Relaxed structures from a DFT study of Al on Cu's site at the top of the slip by 1/6[11-2] on (111) in Cu (Fm-3m)

They can include metastable forms and reference structures, such as a clean host or a free molecule. Learned potentials proposed many of the starting structures, and made any amorphous part.

A guest at one site (AlCu131), relaxed in r2SCAN with the slip held:
132
Lattice="7.5852 -4.3793 0 0 8.7586 0 -0.5942 -0.343 22.775" pbc="T T T"
Cu 6.321 -3.65 0.994
Cu 2.529 -1.459 0.993
Cu 5.057 -1.46 0.994
Cu 1.263 0.729 0.992
Cu 3.793 0.729 0.992
Cu 6.321 0.73 0.994
Cu 0 2.92 0.993
Cu 2.528 2.92 0.992
Cu 5.057 2.919 0.993
Cu 1.264 5.11 0.994
Cu 3.792 5.11 0.994
Cu -0.001 7.299 0.994
Cu 5.057 -2.92 3.058
Cu 1.264 -0.73 3.055
Cu 3.793 -0.729 3.057
Cu 6.323 -0.731 3.058
Cu 0 1.459 3.055
Cu 2.528 1.46 3.051
Cu 5.057 1.459 3.056
Cu 1.265 3.65 3.057
Cu 3.792 3.65 3.056
Cu 6.319 3.648 3.058
Cu 0 5.839 3.058
Cu 2.529 5.841 3.058
Cu 3.794 -2.187 5.122
Cu 6.323 -2.192 5.122
Cu -0.004 -0.002 5.117
Cu 2.528 0.001 5.117
Cu 5.061 -0.002 5.119
Cu 1.265 2.189 5.117
Cu 3.791 2.189 5.116
Cu 6.318 2.187 5.122
Cu 0.004 4.379 5.122
Cu 2.529 4.384 5.119
Cu 5.053 4.378 5.122
Cu 1.263 6.572 5.122
Cu 6.315 -3.653 7.184
Cu 2.529 -1.46 7.185
Cu 5.062 -1.461 7.188
Cu 1.256 0.725 7.18
Cu 3.8 0.727 7.179
Cu 6.326 0.726 7.187
Cu 0 2.92 7.185
Cu 2.529 2.927 7.179
Cu 5.056 2.919 7.186
Cu 1.265 5.114 7.188
Cu 3.792 5.116 7.187
Cu -0.006 7.296 7.184
Cu 5.056 -2.916 9.258
Cu 1.255 -0.746 9.254
Cu 3.798 -0.737 9.261
Cu 6.321 -0.728 9.259
Cu -0.019 1.46 9.254
Al 2.524 1.457 9.272
Cu 5.074 1.46 9.258
Cu 6.322 3.65 9.254
Cu 1.261 3.657 9.261
Cu 3.801 3.664 9.258
Cu 0.002 5.837 9.258
Cu 2.53 5.838 9.259
Cu 4.464 -1.808 11.388
Cu 6.986 -1.802 11.385
Cu 0.676 0.39 11.379
Cu 3.208 0.376 11.406
Cu 5.732 0.385 11.389
Cu 1.929 2.59 11.406
Cu 4.458 2.574 11.385
Cu 6.988 2.578 11.379
Cu 0.666 4.77 11.388
Cu 3.199 4.772 11.389
Cu 5.727 4.763 11.379
Cu 1.932 6.951 11.385
Cu 6.992 -3.262 13.447
Cu 5.727 3.307 13.449
Cu 0.671 7.687 13.447
Cu 3.197 -1.08 13.458
Cu 5.724 -1.072 13.453
Cu 1.935 1.117 13.46
Cu 4.464 1.118 13.458
Cu 6.991 1.121 13.453
Cu 0.664 3.309 13.458
Cu 3.2 3.307 13.458
Cu 1.934 5.493 13.453
Cu 4.466 5.494 13.453
Cu 5.728 -2.532 15.514
Cu 1.934 -0.344 15.517
Cu 4.461 -0.343 15.517
Cu 6.989 -0.341 15.517
Cu 0.669 1.847 15.517
Cu 3.199 1.847 15.521
Cu 5.727 1.848 15.517
Cu 1.933 4.035 15.517
Cu 4.464 4.036 15.517
Cu 6.992 4.037 15.512
Cu 0.671 6.227 15.514
Cu 3.199 6.223 15.517
Cu 4.462 -1.803 17.578
Cu 6.991 -1.802 17.579
Cu 0.67 0.387 17.579
Cu 3.198 0.386 17.581
Cu 5.726 0.387 17.58
Cu 1.934 2.576 17.581
Cu 4.463 2.577 17.58
Cu 6.992 2.578 17.578
Cu 0.67 4.766 17.578
Cu 3.198 4.765 17.58
Cu 5.728 4.766 17.578
Cu 1.935 6.955 17.579
Cu 6.991 -3.263 19.642
Cu 3.199 -1.073 19.643
Cu 5.727 -1.073 19.642
Cu 1.934 1.117 19.642
Cu 4.463 1.117 19.643
Cu 6.991 1.117 19.641
Cu 0.67 3.307 19.643
Cu 3.199 3.306 19.643
Cu 5.727 3.306 19.642
Cu 1.934 5.496 19.642
Cu 4.463 5.496 19.641
Cu 0.67 7.685 19.642
Cu 5.727 -2.533 21.706
Cu 1.934 -0.343 21.705
Cu 4.463 -0.343 21.705
Cu 6.991 -0.343 21.705
Cu 0.67 1.846 21.705
Cu 3.198 1.847 21.705
Cu 5.727 1.846 21.705
Cu 1.934 4.037 21.705
Cu 4.462 4.036 21.705
Cu 6.991 4.036 21.705
Cu 0.67 6.226 21.706
Cu 3.199 6.226 21.705

A guest at one site (AlCu131), relaxed in r2SCAN with the slip held:
132
Lattice="7.5852 -4.3793 0 0 8.7586 0 -0.5942 -0.343 22.775" pbc="T T T"
Cu 6.321 -3.65 0.99
Cu 2.529 -1.46 0.99
Cu 5.059 -1.461 0.992
Cu 1.264 0.73 0.986
Cu 3.793 0.729 0.99
Cu 6.321 0.73 0.992
Cu 0 2.92 0.99
Cu 2.528 2.92 0.99
Cu 5.055 2.918 0.992
Cu 1.264 5.111 0.992
Cu 3.793 5.109 0.992
Cu -0.001 7.299 0.99
Cu 1.264 -0.729 3.05
Cu 0 1.459 3.05
Cu 2.528 1.459 3.049
Cu 5.058 -2.922 3.057
Cu 3.797 -0.732 3.052
Cu 6.324 -0.73 3.057
Cu 5.055 1.457 3.056
Cu 3.79 3.649 3.056
Cu 6.317 3.647 3.052
Cu 1.264 3.654 3.052
Cu -0.001 5.842 3.057
Cu 2.53 5.842 3.057
Cu 3.797 -2.192 5.123
Cu 6.321 -2.19 5.12
Cu -0.007 -0.004 5.112
Cu 2.536 -0.004 5.112
Cu 5.061 -0.003 5.123
Cu 1.264 2.198 5.112
Cu 3.792 2.19 5.12
Cu 6.316 2.188 5.122
Cu 0.001 4.384 5.123
Cu 2.528 4.384 5.123
Cu 5.053 4.376 5.122
Cu 1.264 6.569 5.12
Cu 6.308 -3.65 7.192
Cu 2.535 -1.472 7.193
Cu 5.056 -1.46 7.192
Al 1.266 0.731 7.198
Cu 3.806 0.73 7.192
Cu 6.321 0.73 7.192
Cu -0.007 2.931 7.193
Cu 2.535 2.931 7.192
Cu 5.057 2.919 7.191
Cu 1.264 5.109 7.192
Cu 3.793 5.109 7.192
Cu -0.007 7.288 7.192
Cu 5.052 -2.916 9.263
Cu 1.262 -0.74 9.277
Cu 3.792 -0.729 9.267
Cu 6.316 -0.728 9.264
Cu -0.01 1.462 9.277
Cu 2.539 1.466 9.277
Cu 5.062 1.463 9.263
Cu 1.264 3.648 9.267
Cu 6.321 3.649 9.265
Cu 3.798 3.653 9.263
Cu 0.001 5.833 9.263
Cu 2.528 5.834 9.264
Cu 4.462 -1.803 11.387
Cu 6.989 -1.799 11.391
Cu 0.671 0.387 11.393
Cu 3.198 0.385 11.392
Cu 5.726 0.388 11.386
Cu 1.933 2.577 11.392
Cu 4.462 2.576 11.386
Cu 6.992 2.576 11.384
Cu 0.67 4.766 11.387
Cu 3.199 4.765 11.386
Cu 5.727 4.767 11.384
Cu 1.937 6.952 11.391
Cu 5.727 3.307 13.449
Cu 6.99 -3.262 13.453
Cu 3.199 -1.074 13.453
Cu 5.725 -1.072 13.452
Cu 1.935 1.117 13.456
Cu 4.463 1.117 13.452
Cu 6.991 1.117 13.451
Cu 0.669 3.307 13.453
Cu 3.199 3.306 13.452
Cu 1.935 5.494 13.452
Cu 4.463 5.496 13.451
Cu 0.67 7.685 13.453
Cu 5.726 -2.532 15.514
Cu 1.934 -0.343 15.515
Cu 4.462 -0.343 15.515
Cu 6.991 -0.343 15.514
Cu 0.67 1.847 15.515
Cu 3.199 1.847 15.515
Cu 5.727 1.847 15.513
Cu 1.934 4.036 15.515
Cu 4.463 4.036 15.513
Cu 6.991 4.036 15.514
Cu 0.67 6.225 15.514
Cu 3.198 6.226 15.514
Cu 4.462 -1.803 17.577
Cu 6.991 -1.803 17.577
Cu 0.67 0.387 17.577
Cu 3.199 0.387 17.577
Cu 5.727 0.387 17.576
Cu 1.935 2.576 17.577
Cu 4.463 2.577 17.577
Cu 6.991 2.576 17.577
Cu 0.67 4.766 17.577
Cu 3.198 4.766 17.576
Cu 5.727 4.766 17.577
Cu 1.934 6.956 17.577
Cu 6.991 -3.263 19.639
Cu 3.199 -1.073 19.639
Cu 5.727 -1.073 19.64
Cu 1.934 1.117 19.64
Cu 4.463 1.117 19.64
Cu 6.991 1.117 19.64
Cu 0.67 3.307 19.639
Cu 3.198 3.306 19.64
Cu 5.727 3.306 19.639
Cu 1.934 5.496 19.64
Cu 4.463 5.496 19.64
Cu 0.67 7.686 19.639
Cu 5.727 -2.533 21.702
Cu 1.935 -0.343 21.702
Cu 4.463 -0.343 21.703
Cu 6.991 -0.343 21.703
Cu 0.67 1.847 21.702
Cu 3.198 1.846 21.702
Cu 5.726 1.847 21.703
Cu 1.934 4.037 21.703
Cu 4.462 4.036 21.703
Cu 6.99 4.036 21.702
Cu 0.67 6.226 21.702
Cu 3.199 6.226 21.703

A guest at one site (AlCu131), relaxed in r2SCAN with the slip held:
132
Lattice="7.5852 -4.3793 0 0 8.7586 0 -0.5942 -0.343 22.775" pbc="T T T"
Cu 6.321 -3.65 0.984
Cu 2.533 -1.462 0.987
Cu 5.06 -1.46 0.991
Cu 1.264 0.73 0.984
Cu 3.791 0.728 0.991
Cu 6.32 0.732 0.991
Cu 0 2.924 0.987
Cu 2.526 2.919 0.991
Cu 5.053 2.917 0.986
Cu 1.266 5.112 0.991
Cu 3.794 5.107 0.991
Cu 0 7.299 0.984
Cu 1.272 -0.734 3.045
Cu 0 1.469 3.045
Cu 6.313 3.645 3.045
Cu 5.057 -2.92 3.054
Cu 3.797 -0.733 3.057
Cu 6.322 -0.725 3.057
Cu 2.528 1.46 3.054
Cu 5.052 1.458 3.056
Cu 3.789 3.646 3.056
Cu 1.264 3.654 3.057
Cu 0 5.839 3.054
Cu 2.533 5.837 3.057
Cu 3.793 -2.19 5.127
Cu 6.315 -2.178 5.128
Al 0 0 5.128
Cu 2.541 0 5.128
Cu 5.057 0 5.128
Cu 1.271 2.201 5.128
Cu 3.792 2.19 5.128
Cu 6.314 2.179 5.127
Cu 0 4.379 5.127
Cu 2.528 4.379 5.128
Cu 5.044 4.379 5.127
Cu 1.271 6.558 5.128
Cu 6.313 -3.645 7.21
Cu 2.528 -1.46 7.2
Cu 5.052 -1.458 7.197
Cu 1.272 0.734 7.21
Cu 3.797 0.733 7.198
Cu 6.322 0.725 7.197
Cu 0 2.92 7.2
Cu 2.533 2.921 7.198
Cu 5.057 2.92 7.2
Cu 1.263 5.104 7.197
Cu 3.788 5.112 7.197
Cu 0 7.29 7.21
Cu 5.052 -2.918 9.269
Cu 1.264 -0.729 9.271
Cu 3.791 -0.728 9.264
Cu 6.319 -0.733 9.264
Cu 0 1.459 9.271
Cu 2.533 1.462 9.269
Cu 5.06 1.46 9.264
Cu 1.265 3.647 9.264
Cu 6.322 3.65 9.271
Cu 3.794 3.652 9.264
Cu -0.001 5.834 9.269
Cu 2.525 5.839 9.264
Cu 4.461 -1.801 11.386
Cu 6.99 -1.802 11.387
Cu 0.671 0.387 11.391
Cu 3.198 0.386 11.387
Cu 5.727 0.387 11.385
Cu 1.934 2.577 11.387
Cu 4.463 2.577 11.384
Cu 6.992 2.576 11.388
Cu 0.671 4.764 11.386
Cu 3.199 4.766 11.385
Cu 5.726 4.767 11.388
Cu 1.934 6.954 11.387
Cu 5.726 -1.073 13.45
Cu 4.463 1.117 13.449
Cu 6.991 1.116 13.45
Cu 3.199 3.306 13.449
Cu 1.934 5.496 13.45
Cu 4.462 5.496 13.45
Cu 6.991 -3.262 13.451
Cu 3.198 -1.073 13.45
Cu 1.935 1.117 13.451
Cu 0.67 3.306 13.45
Cu 5.727 3.306 13.451
Cu 0.67 7.685 13.451
Cu 5.726 -2.533 15.512
Cu 1.934 -0.343 15.512
Cu 4.462 -0.343 15.511
Cu 6.991 -0.343 15.512
Cu 0.67 1.847 15.512
Cu 3.199 1.847 15.512
Cu 5.727 1.846 15.512
Cu 1.934 4.036 15.511
Cu 4.462 4.036 15.512
Cu 6.991 4.036 15.512
Cu 0.67 6.226 15.512
Cu 3.198 6.226 15.512
Cu 4.463 -1.803 17.575
Cu 6.991 -1.803 17.574
Cu 0.67 0.387 17.574
Cu 3.198 0.387 17.575
Cu 5.727 0.387 17.575
Cu 1.934 2.577 17.575
Cu 4.463 2.576 17.574
Cu 6.991 2.577 17.574
Cu 0.67 4.766 17.575
Cu 3.198 4.766 17.575
Cu 5.727 4.766 17.574
Cu 1.934 6.956 17.574
Cu 6.991 -3.262 19.636
Cu 3.199 -1.073 19.638
Cu 5.727 -1.073 19.638
Cu 1.934 1.117 19.637
Cu 4.462 1.117 19.638
Cu 6.991 1.117 19.637
Cu 0.67 3.307 19.638
Cu 3.198 3.306 19.638
Cu 5.726 3.306 19.636
Cu 1.935 5.496 19.638
Cu 4.463 5.496 19.637
Cu 0.67 7.685 19.636
Cu 5.727 -2.532 21.7
Cu 1.934 -0.344 21.699
Cu 4.463 -0.343 21.701
Cu 6.991 -0.341 21.701
Cu 0.669 1.847 21.699
Cu 3.196 1.845 21.701
Cu 5.726 1.847 21.699
Cu 1.934 4.036 21.701
Cu 4.462 4.036 21.699
Cu 6.991 4.036 21.695
Cu 0.671 6.226 21.7
Cu 3.201 6.225 21.701

A guest at one site (AlCu131), relaxed in r2SCAN with the slip held:
132
Lattice="7.5852 -4.3793 0 0 8.7586 0 -0.5942 -0.343 22.775" pbc="T T T"
Cu 6.308 -3.649 0.997
Cu 2.535 -1.471 0.997
Cu 5.057 -1.46 0.997
Al 1.264 0.73 0.997
Cu 3.805 0.73 0.997
Cu 6.321 0.73 0.997
Cu -0.007 2.931 0.997
Cu 2.535 2.931 0.997
Cu 5.057 2.92 0.997
Cu 1.264 5.109 0.997
Cu 3.793 5.109 0.997
Cu -0.007 7.288 0.997
Cu 5.053 -2.917 3.068
Cu 1.264 -0.739 3.08
Cu 3.793 -0.73 3.07
Cu 6.316 -0.728 3.068
Cu -0.008 1.464 3.08
Cu 2.536 1.464 3.08
Cu 5.061 1.463 3.068
Cu 1.264 3.649 3.07
Cu 6.321 3.65 3.07
Cu 3.797 3.651 3.068
Cu 0.001 5.834 3.068
Cu 2.528 5.834 3.068
Cu 3.79 -2.19 5.133
Cu 6.317 -2.187 5.138
Cu 0.001 0 5.141
Cu 2.528 0 5.141
Cu 5.055 0.002 5.133
Cu 1.264 2.189 5.141
Cu 3.797 2.192 5.138
Cu 6.324 2.19 5.134
Cu -0.001 4.377 5.133
Cu 2.53 4.377 5.133
Cu 5.058 4.382 5.134
Cu 1.264 6.564 5.138
Cu 6.321 -3.649 7.199
Cu 2.528 -1.461 7.199
Cu 5.055 -1.459 7.198
Cu 1.264 0.73 7.203
Cu 3.793 0.731 7.199
Cu 6.321 0.73 7.197
Cu -0.001 2.919 7.199
Cu 2.529 2.92 7.199
Cu 5.059 2.921 7.197
Cu 1.264 5.107 7.198
Cu 3.793 5.109 7.197
Cu 0 7.298 7.199
Cu 5.057 -2.919 9.262
Cu 1.264 -0.73 9.263
Cu 3.792 -0.73 9.263
Cu 6.32 -0.73 9.261
Cu 0 1.46 9.263
Cu 2.529 1.46 9.263
Cu 5.057 1.46 9.262
Cu 1.264 3.649 9.263
Cu 3.793 3.649 9.262
Cu 6.321 3.65 9.263
Cu 0 5.839 9.262
Cu 2.528 5.839 9.261
Cu 4.462 -1.803 11.381
Cu 6.991 -1.802 11.382
Cu 0.67 0.387 11.381
Cu 3.199 0.387 11.381
Cu 5.727 0.387 11.381
Cu 1.935 2.577 11.381
Cu 4.463 2.577 11.382
Cu 6.991 2.576 11.381
Cu 0.67 4.766 11.381
Cu 3.198 4.766 11.381
Cu 5.726 4.766 11.381
Cu 1.934 6.955 11.382
Cu 6.991 -3.263 13.445
Cu 3.199 -1.073 13.444
Cu 5.727 -1.073 13.445
Cu 1.934 1.117 13.445
Cu 4.463 1.117 13.445
Cu 6.991 1.117 13.445
Cu 0.67 3.307 13.444
Cu 3.198 3.306 13.445
Cu 5.727 3.306 13.445
Cu 1.934 5.496 13.445
Cu 4.463 5.496 13.445
Cu 0.67 7.686 13.445
Cu 5.727 -2.533 15.506
Cu 1.935 -0.343 15.506
Cu 4.463 -0.343 15.507
Cu 6.991 -0.343 15.507
Cu 0.67 1.847 15.506
Cu 3.198 1.846 15.506
Cu 5.726 1.847 15.507
Cu 1.934 4.037 15.507
Cu 4.462 4.036 15.507
Cu 6.99 4.036 15.506
Cu 0.67 6.226 15.506
Cu 3.199 6.226 15.507
Cu 4.465 -1.804 17.57
Cu 6.992 -1.802 17.569
Cu 0.67 0.387 17.564
Cu 3.199 0.386 17.569
Cu 5.727 0.387 17.571
Cu 1.934 2.577 17.569
Cu 4.461 2.575 17.57
Cu 6.99 2.576 17.569
Cu 0.67 4.769 17.57
Cu 3.198 4.766 17.571
Cu 5.726 4.765 17.569
Cu 1.935 6.956 17.569
Cu 6.991 -3.263 19.628
Cu 3.203 -1.075 19.631
Cu 5.73 -1.073 19.635
Cu 1.934 1.116 19.628
Cu 4.461 1.114 19.635
Cu 6.99 1.119 19.635
Cu 0.67 3.311 19.631
Cu 3.196 3.306 19.635
Cu 5.723 3.304 19.63
Cu 1.936 5.498 19.635
Cu 4.464 5.494 19.635
Cu 0.67 7.686 19.628
Cu 5.727 -2.533 21.699
Cu 1.942 -0.348 21.689
Cu 4.467 -0.346 21.701
Cu 6.992 -0.338 21.701
Cu 3.198 1.846 21.698
Cu 5.722 1.845 21.701
Cu 0.67 1.855 21.689
Cu 1.934 4.041 21.701
Cu 4.459 4.033 21.701
Cu 6.983 4.032 21.689
Cu 0.67 6.226 21.699
Cu 3.203 6.224 21.701

A guest at one site (AlCu131), relaxed in r2SCAN with the slip held:
132
Lattice="7.5852 -4.3793 0 0 8.7586 0 -0.5942 -0.343 22.775" pbc="T T T"
Cu 6.326 -3.648 1.003
Cu 2.529 -1.465 1.002
Cu 5.056 -1.465 1.002
Cu 1.264 0.73 1.005
Cu 3.793 0.721 1.014
Cu 6.321 0.73 1.005
Cu -0.004 2.923 1.002
Cu 2.521 2.924 1.014
Cu 5.064 2.924 1.014
Cu 1.259 5.111 1.002
Cu 3.793 5.109 1.005
Cu 0.004 7.302 1.003
Cu 5.058 -2.922 3.068
Cu 1.267 -0.73 3.068
Cu 3.793 -0.735 3.073
Cu 6.318 -0.73 3.068
Cu 0.002 1.462 3.068
Cu 2.529 1.46 3.076
Cu 5.056 1.46 3.075
Cu 3.793 3.649 3.075
Cu 1.26 3.652 3.073
Cu 6.325 3.652 3.073
Cu -0.002 5.841 3.068
Cu 2.527 5.837 3.068
Cu 3.792 -2.192 5.133
Cu 6.321 -2.19 5.133
Cu 0.002 0.001 5.133
Cu 2.529 -0.001 5.135
Cu 5.056 -0.001 5.134
Cu 1.264 2.19 5.135
Cu 3.793 2.19 5.139
Cu 6.321 2.19 5.135
Cu -0.002 4.38 5.133
Cu 2.527 4.379 5.134
Cu 5.058 4.379 5.135
Cu 1.264 6.569 5.133
Cu 6.322 -3.65 7.195
Cu 2.529 -1.46 7.195
Cu 5.056 -1.46 7.195
Cu 1.264 0.73 7.196
Cu 3.793 0.729 7.197
Cu 6.321 0.73 7.196
Cu 0 2.92 7.195
Cu 2.528 2.92 7.197
Cu 5.058 2.92 7.197
Cu 1.264 5.109 7.195
Cu 3.793 5.109 7.196
Cu 0 7.299 7.195
Cu 5.057 -2.92 9.259
Cu 1.264 -0.73 9.259
Cu 3.793 -0.73 9.26
Cu 6.321 -0.73 9.259
Cu 0 1.46 9.259
Cu 2.528 1.46 9.26
Cu 5.057 1.46 9.26
Cu 1.264 3.65 9.26
Cu 3.793 3.649 9.26
Cu 6.321 3.65 9.26
Cu 0 5.839 9.259
Cu 2.528 5.839 9.259
Cu 4.463 -1.803 11.379
Cu 6.991 -1.803 11.379
Cu 0.67 0.387 11.378
Cu 3.198 0.387 11.378
Cu 5.727 0.387 11.378
Cu 1.934 2.576 11.378
Cu 4.463 2.576 11.379
Cu 6.991 2.576 11.379
Cu 0.67 4.766 11.379
Cu 3.198 4.766 11.378
Cu 5.727 4.766 11.379
Cu 1.934 6.956 11.379
Cu 6.991 -3.263 13.443
Cu 3.198 -1.072 13.442
Cu 5.727 -1.073 13.443
Cu 1.933 1.116 13.441
Cu 4.463 1.116 13.441
Cu 6.991 1.116 13.443
Cu 0.67 3.306 13.442
Cu 3.198 3.307 13.441
Cu 5.727 3.306 13.442
Cu 1.935 5.496 13.443
Cu 4.462 5.496 13.443
Cu 0.669 7.686 13.443
Cu 5.727 -2.533 15.506
Cu 1.933 -0.343 15.503
Cu 4.464 -0.343 15.504
Cu 6.993 -0.344 15.505
Cu 0.67 1.846 15.503
Cu 3.198 1.846 15.499
Cu 5.727 1.846 15.503
Cu 1.935 4.037 15.504
Cu 4.462 4.037 15.503
Cu 6.989 4.035 15.505
Cu 0.67 6.226 15.506
Cu 3.199 6.228 15.505
Cu 4.464 -1.8 17.57
Cu 6.993 -1.805 17.57
Cu 0.666 0.385 17.565
Cu 3.198 0.387 17.563
Cu 5.731 0.384 17.565
Cu 1.935 2.576 17.563
Cu 4.462 2.576 17.563
Cu 6.989 2.574 17.57
Cu 0.673 4.766 17.57
Cu 3.198 4.771 17.565
Cu 5.724 4.766 17.57
Cu 1.933 6.958 17.57
Cu 6.987 -3.266 19.636
Cu 3.198 -1.073 19.633
Cu 5.732 -1.075 19.636
Cu 1.927 1.112 19.624
Cu 4.47 1.112 19.624
Cu 6.995 1.114 19.636
Cu 0.67 3.306 19.633
Cu 3.198 3.315 19.624
Cu 5.727 3.306 19.633
Cu 1.935 5.501 19.636
Cu 4.462 5.501 19.636
Cu 0.665 7.684 19.636
Cu 5.727 -2.533 21.707
Cu 1.928 -0.354 21.707
Cu 4.469 -0.355 21.707
Cu 6.991 -0.343 21.707
Cu 0.657 1.847 21.707
Al 3.198 1.847 21.707
Cu 5.74 1.847 21.707
Cu 1.928 4.048 21.707
Cu 4.469 4.047 21.707
Cu 6.991 4.036 21.707
Cu 0.67 6.226 21.707
Cu 3.198 6.226 21.707
